Relaxed surfaces of Zr3N10Sc4Ge2 (P-3m1)

Miller indices refer to the conventional cell with roughly a = 3.2 Å, c = 25.6 Å. A slab's termination, or an adsorbate's site, needn't be the most stable one. Unless it was free, the lattice is the bulk crystal's, which may come from another functional.

A (0001) slab (2 Ge, 10 N, 4 Sc and 3 Zr atoms), relaxed in r2SCAN:
19
Lattice="3.1856 0 0 -1.5928 2.7588 0 0 0 37.8559" pbc="T T F"
N 1.593 0.92 7.492
Ge 0 1.839 8.022
N 0 1.839 9.885
Zr 0 0 11.045
N 1.593 0.92 12.372
Sc 0 1.839 13.722
N 0 0 14.996
Sc 1.593 0.92 16.274
N 0 1.839 17.614
Zr 0 0 18.928
N 1.593 0.92 20.242
Sc 0 1.839 21.582
N 0 0 22.86
Sc 1.593 0.92 24.134
N 0 1.839 25.484
Zr 0 0 26.811
N 1.593 0.92 27.971
Ge 1.593 0.92 29.834
N 0 1.839 30.364
